Relaxed structures: amorphous La0.6Si0.4O1.24N0.31 on 4H-SiC

The learned potential PET-MAD made the insulator by melting and quenching. DFT then relaxed each cell, the stacks only partly.

A cell of the glass alone (La24N12O50Si16), relaxed in r2SCAN:
102
Lattice="11.3722 -0.0636 -0.1028 -0.0636 11.8004 -0.211 -0.1028 -0.211 11.5789" pbc="T T T"
N 0.084 6.997 0.025
O 9.601 1.336 0.104
O 0.565 0.24 0.224
O 0.835 2.881 0.159
La 9.02 3.587 0.198
N 4.493 7.733 0.329
Si 8.076 9.995 0.547
La 3.744 0.22 0.615
La 0.559 9.328 0.586
Si 4.066 6.17 0.744
O 8.362 8.375 0.809
O 5.457 5.284 0.896
N 9.639 10.641 0.901
N 2.92 9.877 0.963
Si 10.42 0.367 1.108
O 9.325 5.977 1.211
Si 10.945 6.339 1.391
O 3.529 2.208 1.781
N 6.933 10.321 1.764
La 7.138 6.664 1.884
La 5.814 2.981 1.993
O 0.114 4.948 2.038
O 3.336 6 2.249
O 7.785 4.254 2.314
La 4.637 9.183 2.413
N 10.921 0.972 2.586
O 11.118 7.496 2.564
La 1.47 2.886 2.667
O 7.187 1.204 3.001
Si 6.638 11.445 3.019
O 0.392 10.236 3.1
La 9.339 9.419 3.186
O 4.977 11.484 3.207
Si 4.229 5.862 3.639
O 5.346 7.079 3.593
La 9.47 5.191 3.748
Si 0.362 0.011 3.797
O 4.979 4.442 3.833
O 8.407 7.364 3.899
O 1.821 0.721 4.068
O 10.862 3.198 4.328
O 3.406 9.232 4.403
N 7.465 10.812 4.416
La 1.319 8.036 4.566
La 8.923 1.516 4.659
O 3.276 6.256 4.879
O 1.966 3.754 5.101
N 10.818 -0.087 5.183
La 3.397 11.496 5.201
O 8.35 3.743 5.265
O 0.106 5.733 5.29
Si 0.434 4.132 5.413
O 10.574 8.934 5.456
La 6.267 3.961 5.946
Si 11.207 10.383 5.935
La 4.549 8.042 6.038
O 1.449 10.232 5.951
Si 6.884 11.18 5.994
O 5.358 10.504 6.327
N 6.922 1.096 6.38
La 8.422 8.101 6.387
N 7.364 5.96 6.701
O 2.463 7.681 6.848
O 0.145 3.748 6.985
La 2.516 5.252 7.134
O 7.808 10.383 7.137
La 0.335 1.424 7.262
O 9.32 1.765 7.429
O 10.89 10.696 7.496
O 2.837 1.054 7.631
La 9.325 4.63 7.733
Si 7.693 1.683 7.797
O 4.929 5.639 7.755
O 6.185 8.044 7.917
O 7.226 3.264 8.033
Si 6.403 6.411 8.018
O 9.713 7.128 8.002
La 0.69 8.255 8.461
O 1.014 5.958 8.595
O 2.897 3.434 8.869
Si 3.249 1.854 8.973
La 5.972 10.313 9.002
N 7.387 0.784 9.227
O 4.833 1.816 9.41
La 9.5 11.214 9.409
O -0.066 1.313 9.527
O 6.95 5.983 9.495
La 5.207 4.34 10.012
O 9.767 4.629 9.991
O 10.568 9.134 9.969
O 4.175 9.799 10.235
O 2.418 1.159 10.289
Si 6.292 1.441 10.347
O 2.06 8.287 10.347
La 9.203 7.132 10.357
O 7.689 9.848 10.505
La 0.933 4.876 10.583
Si 0.837 1.345 10.848
N 6.618 2.85 11.206
O 3.18 5.134 11.185
Si 3.383 8.727 11.185
O 5.727 0.237 11.27

A cell of the glass alone (La24N12O50Si16), relaxed in r2SCAN:
102
Lattice="12.5729 0.5264 0.0961 0.5264 11.2926 -0.1391 0.0961 -0.1391 11.1704" pbc="T T T"
La 4.178 1.937 0.017
O 9.18 9.959 0.081
O 1.448 9.604 0.179
Si 9.855 11.447 0.317
O 11.459 11.551 0.369
O 6.585 6.024 1.147
O 4.543 3.877 1.347
O 9.213 4.61 1.27
O 4.905 11.251 1.295
La 1 0.322 1.394
La 1.565 7.539 1.474
O 12.645 3.314 1.748
O 11.825 8.482 1.662
O 8.703 0.721 1.838
O 12.794 5.878 1.756
O 6.69 9.149 1.915
O 3.703 6.263 2.108
La 10.467 6.803 2.073
La 10.357 2.692 2.327
Si 0.668 4.049 2.55
La 7.154 4.352 2.617
Si 3.756 4.672 2.606
Si 4.595 11.012 2.893
N 2.283 3.931 2.951
N 1.348 9.321 3.067
La 5.592 7.541 3.166
La 7.941 10.525 3.23
La 11.633 10.113 3.261
N 2.493 0.387 3.379
N 4.238 9.47 3.64
O 11.447 1.171 3.666
O 8.97 3.507 3.826
O 8.179 6.342 3.818
N 9.591 8.753 3.811
O 5.25 0.428 3.948
N 4.902 4.545 3.9
Si 2.604 10.068 3.853
O 12.185 4.681 3.957
Si 8.531 7.733 4.691
La 3.309 2.28 4.837
O 7.072 8.596 4.808
O 3.652 6.409 5.388
O 0.975 2.669 5.526
Si 12.766 4.614 5.518
Si 4.722 5.111 5.494
O 2.144 10.299 5.464
O 8.384 11.541 5.535
O 1.158 5.373 5.649
La 9.005 4.786 5.758
O 12.136 10.148 5.763
La 11.982 1.416 5.91
O 7.354 2.91 6.032
O 6.164 5.588 6.127
La 5.585 10.471 6.178
Si 2.28 6.384 6.282
N 9.035 7.307 6.287
O 1.529 7.815 6.256
Si 1.062 9.357 6.287
Si 8.157 1.602 6.488
O 11.44 4.692 6.455
O 9.747 1.923 6.624
N 4.07 3.949 6.566
O 3.703 0.941 6.744
La 9.522 9.645 6.819
O 4.614 8.626 7.379
O 7.349 9.693 7.532
La 6.751 7.456 7.675
O 1.069 10.074 7.728
La 6.225 3.763 7.942
N 2.665 5.849 7.862
Si 3.145 4.172 7.989
O 7.666 1.422 8.116
O 12.172 1.858 8.227
O 9.013 4.751 8.183
O 1.842 3.281 8.295
La 11.04 6.421 8.288
La 1.997 0.838 8.459
La 10.373 2.845 8.894
Si 4.027 8.883 8.883
N 10.441 8.892 8.889
O 12.953 7.435 9.108
O 2.532 8.242 9.059
O 6.383 5.644 9.184
Si 1.992 6.676 9.206
O 4.167 3.786 9.273
O 4.168 10.447 9.252
Si 7.508 1.465 9.769
O 11.447 4.639 9.756
La 12.661 9.761 9.794
O 4.983 8.032 9.926
O 7.924 8.027 9.877
O 7.308 3.017 10.149
Si 9.46 8.511 10.184
O 6.306 0.571 10.302
O 8.985 0.969 10.328
La 0.99 3.809 10.608
La 8.297 5.453 10.567
N 2.33 5.914 10.642
N 2.096 1.561 10.78
La 4.703 5.699 10.865
La 6.366 9.646 10.915
O 10.014 7.164 10.965

A cell of the glass alone (La24N12O50Si16), relaxed in r2SCAN:
102
Lattice="11.5564 0.2525 -0.181 0.2525 11.6737 -0.3398 -0.181 -0.3398 11.6095" pbc="T T T"
La 6.349 3.666 0.195
Si 4.393 7.078 0.284
O 9.591 7.726 0.443
O 4.453 2.02 0.518
O 11.585 6.102 0.824
O 8.189 4.876 0.931
O 2.933 6.624 0.902
La 9.663 1.275 1.01
La 2.066 1.16 1.217
O 1.368 10.683 1.232
O 5.511 7.435 1.429
N 7.287 9.684 1.37
O 10.264 10.703 1.359
Si 10.731 7.332 1.572
La 5.845 11.703 1.598
O 7.244 1.916 1.825
N 0.352 8.324 1.941
O 5.423 4.519 2.168
Si 6.136 8.766 2.174
Si 0.19 10.014 2.165
O 0.119 1.929 2.38
O 2.207 3.333 2.634
La 1.732 5.791 2.774
O 4.951 9.715 2.751
La 7.459 5.76 2.859
O 3.647 0.964 3.03
N 9.874 6.96 2.981
La 9.058 9.299 3.112
O 9.203 1.571 3.408
Si 7.628 2.014 3.461
O 6.845 8.084 3.523
Si 0.852 2.837 3.565
O 11.652 10.723 3.555
La 4.526 3.28 3.7
O 0.19 4.304 3.877
N 7.322 3.555 4.117
N 6.698 0.786 4.193
O 3.28 5.071 4.648
O 1.52 6.932 4.885
N 1.028 1.937 5.011
La 10.561 6.062 5.112
La 5.097 8.95 5.133
O 3.014 9.901 5.141
La 3.118 0.455 5.247
O 10.062 8.629 5.247
La 10.403 1.301 5.299
O 8.192 5.791 5.32
O 8.196 10.377 5.306
Si 8.034 4.113 5.566
La 0.978 9.169 5.604
Si 6.894 0.126 5.736
Si 2.754 6.168 5.703
O 5.676 11.161 5.83
N 9.491 3.44 6.134
O 3.962 7.124 6.144
Si 9.429 9.731 6.268
O 3.616 2.464 6.36
O 10.625 10.87 6.436
O 6.96 4.154 6.835
O 1.931 5.515 7.011
N 7.508 0.854 7.137
La 1.382 2.729 7.384
O 6.044 8.674 7.356
La 7.365 6.811 7.488
N 11.115 6.97 7.459
O 1.884 8.096 7.628
N 9.069 9.063 7.776
O 1.696 0.333 7.878
La 4.898 3.409 7.953
Si 1.179 6.68 8.018
La 8.336 2.675 8.213
O 4.03 10.48 8.269
La 6.457 11.075 8.267
O 5.278 5.902 8.374
O 10.711 1.865 8.521
Si 10.138 7.882 8.5
La 4.081 8.102 8.581
Si 2.687 11.243 8.78
O 2.801 3.521 8.944
La 10.885 11.047 8.904
O 9.088 6.833 9.202
N 5.537 1.775 9.598
O 1.645 6.387 9.567
O 1.682 10.244 9.607
O 10.92 8.701 9.711
O 7.108 4.681 9.783
Si 5.947 5.85 9.892
O 6.538 7.36 10.023
Si 10.864 2.4 10.064
O 2.943 0.666 10.272
O 0.096 3.552 10.279
O 9.057 11.192 10.296
O 9.34 2.699 10.614
Si 4.558 0.928 10.677
O 5.547 11.173 10.69
La 2.212 4.489 10.798
La 8.262 9.006 10.927
La 9.459 5.191 10.952
N 4.739 5.398 10.985
O 3.772 8.059 11.024
O -0.111 0.934 11.157
La 1.38 8.325 11.301

A cell of the glass alone (La24N12O50Si16), relaxed in r2SCAN:
102
Lattice="11.6404 -0.1294 -0.0058 -0.1294 11.6833 -0.1564 -0.0058 -0.1564 11.4636" pbc="T T T"
O 5.877 0.116 0.005
La 0.89 3.459 -0.031
Si 5.991 7.083 0.076
O 9.191 1.24 0.297
Si 6.126 4.286 0.74
O 6.175 8.611 0.703
La 8.224 10.85 0.779
Si 10.915 9.095 0.881
O 9.465 8.21 1.022
O 4.802 3.362 1.105
N 5.853 5.919 1.328
Si 1.882 7.632 1.258
La 8.77 5.987 1.38
O 1.754 6.004 1.546
O 7.439 3.793 1.633
O 10.382 10.448 1.712
N 0.482 8.458 1.827
O 0.054 2.46 1.902
O 3.225 8.237 2.059
La 9.472 2.411 2.231
La 5.319 1.446 2.534
O 3.258 0.739 2.745
O 7.814 0.655 2.651
O 9.801 4.641 2.996
La 3.769 4.89 3.014
O 7.55 9.858 3.082
La 5.693 8.257 3.166
O 1.924 3.836 3.473
La 0.292 5.609 3.514
La 1.434 1.512 3.59
O 8.243 6.989 3.577
La 10.013 9.243 3.725
Si 7.51 11.34 3.813
O 5.405 3.397 3.877
La 1.916 9.078 4.089
La 7.358 4.45 4.363
O 2.488 6.625 4.39
O 0.401 10.872 4.404
N 6.129 0.097 4.548
O 4.198 9.65 4.549
O 11.438 7.618 4.721
N 8.872 11.391 4.855
O 8.322 2.398 5.015
N 6.186 7.149 5.211
Si 7.869 7.173 5.204
Si 4.881 10.905 5.345
Si 9.234 1.245 5.727
O 8.78 8.464 5.688
O 10.788 1.69 5.809
O 3.636 4.91 5.88
Si 2.373 5.995 5.896
O 0.888 5.261 5.994
O 8.593 5.924 6.047
N 4.099 0.449 6.19
O 1.774 1.864 6.302
O 1.71 9.567 6.544
O 5.842 10.208 6.504
La 6.215 1.675 6.618
O 6.252 4.097 6.574
La 0.262 11.414 6.583
La 10.649 7.251 6.912
Si 4.678 4.366 7.045
Si 3.195 1.528 7.056
La 8.112 10.194 7.146
N 2.58 7.044 7.164
O 8.64 1.028 7.265
La 0.2 3.375 7.378
La 5.17 8.075 7.393
N 4.144 2.855 7.587
Si 2.082 8.543 7.733
N 10.351 9.691 7.962
O 7.347 7.816 8.102
O 4.869 5.522 8.174
O 2.705 0.889 8.515
La 7.478 5.401 8.481
O 9.631 3.763 8.724
O 0.734 8.299 8.666
O 3.259 8.941 8.752
O 6.226 0.949 8.996
N 9.712 6.379 9.068
N 0.112 1.727 9.191
Si 11.502 9.508 9.225
O 0.986 10.853 9.229
O 0.378 4.92 9.289
O 5.587 9.935 9.332
Si 1.449 0.776 9.605
La 9.328 1.517 9.611
Si 10.407 4.964 9.644
La 2.746 6.095 9.609
O 7.909 10.946 9.751
Si 6.278 11.316 9.784
La 8.718 8.287 9.99
La 4.377 2.363 10.17
O 2.843 4.013 10.456
O 4.785 7.125 10.466
O 6.331 3.885 10.598
N 10.853 9.286 10.715
O 7.385 6.511 10.777
O 2.174 1.231 10.977
La 4.017 9.347 10.968
O 10.266 4.507 11.23
O 2.172 7.776 11.153

A cell of the glass alone (La24N12O50Si16), relaxed in r2SCAN:
102
Lattice="11.6059 0.0977 -0.1365 0.0977 11.4304 -0.3829 -0.1365 -0.3829 11.7334" pbc="T T T"
O 6.36 7.208 -0.206
La 7.942 3.136 -0.066
La 9.629 6.724 -0.081
O 9.446 9.178 -0.129
Si 0.837 3.761 0.003
O 9.988 1.93 0.13
La 4.553 4.846 0.062
O 2.605 6.454 0.297
O 5.148 2.389 0.462
La 1.108 9.771 0.568
N 0.224 5.172 0.711
Si 1.052 6.626 0.681
Si 11.365 1.346 0.814
N 0.833 2.571 1.204
N 5.332 11.24 1.177
N 3.439 9.131 1.315
La 7.935 10.399 1.336
N 7.79 5.529 1.375
Si 6.616 6.851 1.406
O 2.616 0.272 1.546
O 7.373 1.455 1.641
Si 5.726 1.44 1.698
Si 3.862 10.659 1.801
N 5.206 6.16 2.035
O 0.878 7.535 2.033
N 11.127 0.317 2.097
O 7.216 8.205 2.155
O 9.95 6.198 2.741
O 9.214 3.638 2.774
Si 8.671 5.183 2.769
La 3.247 7.258 2.788
La 11.564 4.252 2.862
O 10.009 9.719 2.975
O 5.32 2.234 3.07
O 3.053 4.29 3.067
Si 10.991 11.052 3.196
La 2.803 2.066 3.317
O 3.507 10.965 3.446
O 7.515 11.14 3.499
O 0.888 10.136 3.715
La 5.371 4.616 3.845
La 11.13 7.884 3.974
La 8.066 1.747 4.223
O 7.902 5.213 4.264
O 0.74 5.916 4.417
Si 2.377 10.305 4.476
O 1.044 2.9 4.675
La 7.591 9.219 4.708
N 10.363 0.587 4.882
O 4.061 6.199 4.85
O 2.851 8.823 4.895
O 6.643 7.047 5.544
O 9.263 7.099 5.505
O 3.848 2.811 5.555
La 2.3 4.861 5.564
O 6.496 3.054 5.724
Si 7.965 6.123 5.67
O 9.549 9.712 5.908
O 2.113 -0.119 6.106
Si 9.875 -0.12 6.391
O 6.142 9.746 6.394
La 4.625 7.883 6.462
Si 5.098 2.78 6.567
La 0.644 1.749 6.659
O 8.535 0.815 6.784
O 7.976 5.344 7.079
N 11.138 -0.01 7.529
O 4.91 4.213 7.496
O 3.118 6.192 7.457
O 5.498 1.645 7.631
La 10.039 7.962 7.659
O 0.631 8.214 7.793
La 7.834 2.921 7.878
O 10.227 3.224 7.862
La 1.765 10.321 8.005
N 2.17 3.888 8.215
Si 3.571 4.823 8.273
La 6.438 11.069 8.258
O 11.029 5.781 8.698
O 5.276 7.813 8.726
N 1.763 1.212 9.091
Si 10.527 4.281 9.099
O 9.268 9.888 9.062
La 6.561 5.982 9.222
Si 1.64 2.847 9.426
La 1.602 6.813 9.379
O 4.445 10.795 9.434
La 10.257 0.763 9.585
O 7.933 1.453 9.64
O 8.502 7.472 9.585
O 3.985 5.423 9.706
O 9.167 4.45 10.035
N 0.07 3.24 10.126
O 2.246 8.994 10.115
Si 8.507 9.011 10.196
O 6.329 4.02 10.374
O 7.076 9.693 10.538
La 4.676 8.784 10.811
O 2.309 3.216 11.014
La 3.097 0.728 11.142
O 0.152 7.201 11.302
O 0.251 -0.083 11.435

A cell of the glass alone (La24N12O50Si16), relaxed in r2SCAN:
102
Lattice="11.8831 -0.0113 -0.0966 -0.0113 11.8071 0.1618 -0.0966 0.1618 11.2898" pbc="T T T"
O 3.568 2.39 0.206
O 0.981 5.017 0.275
Si 1.231 6.654 0.28
La 10.524 8.841 0.28
La 6.025 2.496 0.447
La 6.318 8.406 0.832
O 8.188 4.258 0.897
N 2.748 7.143 0.893
N 0.675 0.355 0.955
La 1.45 2.805 0.976
N 6.038 6.13 1.226
La 10.125 0.93 1.31
O 0.026 7.172 1.295
La 3.576 11.812 1.274
La 10.591 5.024 1.425
O 8.762 7.612 1.425
O 2.331 9.732 1.36
O 7.23 10.778 1.528
Si 7.102 5.066 1.893
Si 2.899 8.338 2.063
O 5.582 0.809 2.191
O 4.474 8.695 2.366
O 10.37 10.29 2.396
O 10.613 2.855 2.603
O 6.385 3.791 2.659
Si 6.872 11.796 2.881
O 8.26 5.662 3.049
Si 8.606 7.311 3.019
La 0.745 10.497 2.985
N 8.335 0.771 3.109
O 2.251 2.9 3.084
O 11.746 5.13 3.523
O 2.062 8.257 3.456
O 7.374 8.213 3.563
O 2.779 11.601 3.63
La 8.51 2.966 3.853
O 9.895 7.713 3.903
O 6.558 10.867 4.196
La 4.142 3.581 4.267
La 9.133 10.291 4.297
O 11.251 0.118 4.437
La 5.211 8.078 4.441
La 0.452 3.142 4.595
O 4.289 6.064 4.601
La 0.294 7.107 4.569
Si 3.075 11.817 5.195
O 6.524 2.713 5.326
O 4.045 1.235 5.417
O 0.195 9.592 5.412
O 10.074 2.958 5.678
O 2.349 4.063 5.662
O 3.869 10.455 5.763
Si 0.12 11.175 5.897
O 1.625 11.881 6.018
La 6.299 0.249 6.222
Si 6.482 3.54 6.713
La 3.342 5.975 6.719
O 1.081 6.715 6.773
O 4.777 8.358 6.867
N 5.634 4.951 7.009
O 7.779 10.281 6.955
O 8.6 1.204 7.109
Si 9.348 2.668 7.097
O 8.043 3.721 7.22
O 11.241 11.059 7.214
Si 3.923 9.729 7.254
O 5.568 2.584 7.789
O 10.585 6.787 7.799
O 2.48 9.301 7.813
La 0.174 8.726 7.975
N 4.825 10.711 8.295
La 6.696 8.579 8.367
N 10.228 3.099 8.462
Si 5.116 4.204 8.493
La 9.376 11.214 8.615
O 8.016 6.611 8.693
N 3.459 4.49 8.768
La 0.476 5.326 8.812
Si 9.534 7.084 8.983
La 3.156 2.025 9.054
O 9.51 8.711 9.216
Si 11.229 2.478 9.634
O 0.915 2.948 9.56
O 11.273 0.834 9.707
La 8.339 4.418 9.726
N 5.989 4.238 9.939
N 1.105 7.268 9.908
Si 5.312 11.135 9.88
O 5.175 7.837 10.05
N 6.95 10.654 10.044
O 2.137 0.155 10.11
O 5.026 0.879 10.13
O 10.025 6.19 10.276
La 2.575 9.279 10.269
N 0.196 10.11 10.298
Si 0.557 11.693 10.78
La 4.27 5.884 10.874
O 10.721 3.071 11.086
O 4.545 10.357 11.133
O 9.269 11.068 11.14
O 7.777 1.283 11.21
Si 7.705 11.462 11.318

A periodic stack with two interfaces, and hydrogen caps where the channel is cut (C120H24La21N13O52Si134), relaxed in r2SCAN:
364
Lattice="9.2284 5.328 0 -9.2284 5.328 0 0 0 44.8454" pbc="T T T"
Si 1.49 7.983 0.042
Si -1.511 8.063 0.085
Si 0.014 0.023 0.455
C -3.074 1.809 0.587
C 0.027 1.811 0.614
C -4.635 4.444 0.625
C -1.556 4.449 0.607
C 1.529 4.441 0.576
C 4.62 4.465 0.567
C -6.114 7.098 0.594
C -3.06 7.13 0.584
C 3.062 7.12 0.618
C 7.67 4.503 0.693
C -0.021 7.104 0.673
C 1.532 9.762 0.691
Si -3.083 1.786 2.487
Si -4.612 4.442 2.495
Si -1.55 4.443 2.487
Si 1.54 4.44 2.482
Si 4.613 4.446 2.477
Si -6.135 7.106 2.488
Si -3.076 7.099 2.483
Si -0.005 7.091 2.531
Si 3.075 7.102 2.499
Si 0.005 1.793 2.553
Si 7.676 4.448 2.583
Si 1.548 9.761 2.579
C -1.538 0.888 3.142
C 1.538 0.888 3.142
C -6.152 3.552 3.142
C -3.076 3.552 3.142
C 0 3.552 3.142
C 3.076 3.552 3.142
C 6.152 3.552 3.142
C -4.614 6.216 3.142
C -1.538 6.216 3.142
C 1.538 6.216 3.142
C 4.614 6.216 3.142
C 0 8.88 3.142
Si -1.538 0.888 5.036
Si 1.538 0.888 5.036
Si -6.152 3.552 5.036
Si -3.076 3.552 5.036
Si 0 3.552 5.036
Si 3.076 3.552 5.036
Si 6.152 3.552 5.036
Si -4.614 6.216 5.036
Si -1.538 6.216 5.036
Si 1.538 6.216 5.036
Si 4.614 6.216 5.036
Si 0 8.88 5.036
C -3.076 1.776 5.666
C 0 1.776 5.666
C 3.076 1.776 5.666
C -7.69 4.44 5.666
C -4.614 4.44 5.666
C -1.538 4.44 5.666
C 1.538 4.44 5.666
C 4.614 4.44 5.666
C 7.69 4.44 5.666
C -3.076 7.104 5.666
C 0 7.104 5.666
C 3.076 7.104 5.666
Si -3.076 1.776 7.554
Si 0 1.776 7.554
Si 3.076 1.776 7.554
Si -7.69 4.44 7.554
Si -4.614 4.44 7.554
Si -1.538 4.44 7.554
Si 1.538 4.44 7.554
Si 4.614 4.44 7.554
Si 7.69 4.44 7.554
Si -3.076 7.104 7.554
Si 0 7.104 7.554
Si 3.076 7.104 7.554
C 0 0 8.178
C -4.614 2.664 8.178
C -1.538 2.664 8.178
C 1.538 2.664 8.178
C 4.614 2.664 8.178
C -6.152 5.328 8.178
C -3.076 5.328 8.178
C 0 5.328 8.178
C 3.076 5.328 8.178
C 6.152 5.328 8.178
C -1.538 7.992 8.178
C 1.538 7.992 8.178
Si 0 0 10.071
Si -4.614 2.664 10.071
Si -1.538 2.664 10.071
Si 1.538 2.664 10.071
Si 4.614 2.664 10.071
Si -6.152 5.328 10.071
Si -3.076 5.328 10.071
Si 0 5.328 10.071
Si 3.076 5.328 10.071
Si 6.152 5.328 10.071
Si -1.538 7.992 10.071
Si 1.538 7.992 10.071
C -3.076 1.776 10.702
C 0 1.776 10.702
C 3.076 1.776 10.702
C -7.69 4.44 10.702
C -4.614 4.44 10.702
C -1.538 4.44 10.702
C 1.538 4.44 10.702
C 4.614 4.44 10.702
C 7.69 4.44 10.702
C -3.076 7.104 10.702
C 0 7.104 10.702
C 3.076 7.104 10.702
H -3.076 1.776 11.772
H 0 1.776 11.772
H 3.076 1.776 11.772
H -7.69 4.44 11.772
H -4.614 4.44 11.772
H -1.538 4.44 11.772
H 1.538 4.44 11.772
H 4.614 4.44 11.772
H 7.69 4.44 11.772
H -3.076 7.104 11.772
H 0 7.104 11.772
H 3.076 7.104 11.772
H -3.076 1.776 15.632
H 0 1.776 15.632
H 3.076 1.776 15.632
H -7.69 4.44 15.632
H -4.614 4.44 15.632
H -1.538 4.44 15.632
H 1.538 4.44 15.632
H 4.614 4.44 15.632
H 7.69 4.44 15.632
H -3.076 7.104 15.632
H 0 7.104 15.632
H 3.076 7.104 15.632
C -3.076 1.776 16.702
C 0 1.776 16.702
C 3.076 1.776 16.702
C -7.69 4.44 16.702
C -4.614 4.44 16.702
C -1.538 4.44 16.702
C 1.538 4.44 16.702
C 4.614 4.44 16.702
C 7.69 4.44 16.702
C -3.076 7.104 16.702
C 0 7.104 16.702
C 3.076 7.104 16.702
Si 0 0 17.333
Si -4.614 2.664 17.333
Si -1.538 2.664 17.333
Si 1.538 2.664 17.333
Si 4.614 2.664 17.333
Si -6.152 5.328 17.333
Si -3.076 5.328 17.333
Si 0 5.328 17.333
Si 3.076 5.328 17.333
Si 6.152 5.328 17.333
Si -1.538 7.992 17.333
Si 1.538 7.992 17.333
C 0 0 19.227
C -4.614 2.664 19.227
C -1.538 2.664 19.227
C 1.538 2.664 19.227
C 4.614 2.664 19.227
C -6.152 5.328 19.227
C -3.076 5.328 19.227
C 0 5.328 19.227
C 3.076 5.328 19.227
C 6.152 5.328 19.227
C -1.538 7.992 19.227
C 1.538 7.992 19.227
Si -3.076 1.776 19.85
Si 0 1.776 19.85
Si 3.076 1.776 19.85
Si -7.69 4.44 19.85
Si -4.614 4.44 19.85
Si -1.538 4.44 19.85
Si 1.538 4.44 19.85
Si 4.614 4.44 19.85
Si 7.69 4.44 19.85
Si -3.076 7.104 19.85
Si 0 7.104 19.85
Si 3.076 7.104 19.85
C -3.076 1.776 21.738
C 0 1.776 21.738
C 3.076 1.776 21.738
C -7.69 4.44 21.738
C -4.614 4.44 21.738
C -1.538 4.44 21.738
C 1.538 4.44 21.738
C 4.614 4.44 21.738
C 7.69 4.44 21.738
C -3.076 7.104 21.738
C 0 7.104 21.738
C 3.076 7.104 21.738
Si -1.538 0.888 22.369
Si 1.538 0.888 22.369
Si -6.152 3.552 22.369
Si -3.076 3.552 22.369
Si 0 3.552 22.369
Si 3.076 3.552 22.369
Si 6.152 3.552 22.369
Si -4.614 6.216 22.369
Si -1.538 6.216 22.369
Si 1.538 6.216 22.369
Si 4.614 6.216 22.369
Si 0 8.88 22.369
C -1.538 0.888 24.262
C 1.538 0.888 24.262
C -6.152 3.552 24.262
C -3.076 3.552 24.262
C 0 3.552 24.262
C 3.076 3.552 24.262
C 6.152 3.552 24.262
C -4.614 6.216 24.262
C -1.538 6.216 24.262
C 1.538 6.216 24.262
C 4.614 6.216 24.262
C 0 8.88 24.262
Si 0.002 1.773 24.909
Si -7.685 4.436 24.9
Si -4.609 4.438 24.909
Si -1.534 4.436 24.898
Si 1.535 4.43 24.888
Si 4.617 4.434 24.901
Si 7.687 4.439 24.864
Si -6.15 7.101 24.885
Si -3.08 7.103 24.872
Si -0.003 7.101 24.888
Si 3.08 7.104 24.88
Si 6.143 7.095 24.903
C 1.541 4.407 26.746
C 3.085 7.093 26.739
C -1.548 9.749 26.732
C -0.003 1.751 26.809
C -4.596 4.432 26.819
C -1.531 4.421 26.784
C 4.627 4.413 26.829
C -6.145 7.074 26.754
C -3.082 7.097 26.756
C -0.016 7.098 26.788
C 6.123 7.068 26.79
C 1.55 9.746 26.827
Si 3.075 5.308 27.333
Si -1.558 7.986 27.312
Si -1.577 2.631 27.398
Si 1.562 2.637 27.446
Si -6.134 5.311 27.417
Si -3.041 5.319 27.388
Si 0.014 5.295 27.438
Si 6.166 5.309 27.424
Si -4.633 7.954 27.416
Si 1.554 7.952 27.373
Si -0.018 10.619 27.379
Si 4.605 7.976 27.472
O -1.698 2.61 28.993
O 2.987 5.406 28.97
O -2.898 5.581 29.031
O 1.606 7.716 29.026
O -0.211 10.363 29.005
N 1.73 2.528 29.14
O 6.359 5.145 29.084
O -6.136 5.437 29.092
N 0.187 5.354 29.127
O 4.518 8.043 29.076
O -1.83 8.104 29.087
N -4.626 7.703 29.192
Si 1.613 6.089 29.564
Si -6.192 6.992 29.71
Si -3.122 7.028 29.739
Si 7.697 4.495 29.799
La -0.258 3.243 30.453
La 3.394 8.308 30.982
O 1.895 6.321 31.11
O -2.974 7.053 31.312
O -6.185 6.927 31.363
N -1.38 9.719 31.429
La 4.726 3.817 32.012
N -7.826 4.673 32.096
La -0.065 7.346 32.056
O -0.681 4.885 32.227
O 4.448 6.383 32.279
N -0.408 1.632 32.452
O -5.145 4.806 32.537
Si 9.032 5.245 32.474
Si -6.535 5.672 32.489
La -2.727 5.417 33.42
Si 3.301 6.077 33.47
O 2.121 7.215 33.535
La 0.595 3.407 33.609
N 2.93 4.42 33.564
O -6.732 6.626 33.847
La 6.616 6.571 33.824
N -1.348 7.164 33.849
N 5.822 3.891 34.034
N -0.742 10.024 34.126
O -1.795 3.475 34.447
Si -1.825 8.68 34.366
O 4.191 6.458 34.83
Si -7.031 6.58 35.473
O 0.757 2.013 35.721
La 4.309 4.19 35.8
La 2.467 7.915 35.828
O -7.141 5.056 36.023
O -2.993 5.895 35.973
O 6.854 6.505 36.118
O -1.73 8.373 36.136
O 3.417 1.978 36.248
La 8.746 5.177 36.598
La -1.337 3.486 36.657
O -4.889 3.276 36.779
Si -1.91 6.834 36.754
O -0.525 5.961 36.911
O 3.108 5.978 37.321
La -4.849 5.339 37.551
O 5.712 4.32 38.14
La 5.367 6.884 38.084
O 1.263 8.52 38.12
O -1.119 1.549 38.283
N -2.775 4.032 38.448
N -2.565 6.993 38.407
La 1.261 5.684 38.537
O -8.12 5.788 38.839
O 0.867 3.232 38.988
Si 0.162 1.792 39.227
Si -3.259 8.441 39.191
Si -2.324 5.412 39.255
Si 1.567 9.575 39.315
O -6.094 4.385 39.771
O 4.57 2.745 40.002
O -0.873 5.386 40.081
O -3.404 5.562 40.484
O 5.027 6.859 40.519
O -2.33 9.004 40.487
O 2.217 5.571 40.615
O 0.769 9.127 40.667
O -0.256 1.705 40.8
La 4.59 4.728 41.534
La -2.97 3.221 41.614
La 0.785 3.918 41.648
La -5.295 6.28 41.656
La 2.7 7.69 41.651
La 8.379 4.956 41.89
La -1.751 6.715 41.941
N -3.219 5.305 43.047
O 4.674 2.724 43.104
O 6.3 5.391 43.148
O 1.682 2.547 43.165
O -1.368 2.645 43.175
O -6.372 5.14 43.233
O -0.115 5.415 43.187
O 3.036 5.407 43.16
O 4.562 7.983 43.166
O 1.334 8.061 43.294
O -1.382 8.42 43.343
Si -3.117 5.324 44.738
Si -4.636 2.689 44.808
Si -1.528 2.695 44.797
Si 1.608 2.652 44.788
Si 4.645 2.687 44.756
Si -6.171 5.302 44.833
Si -0.034 5.344 44.832
Si 3.06 5.357 44.79
Si 6.148 5.385 44.787
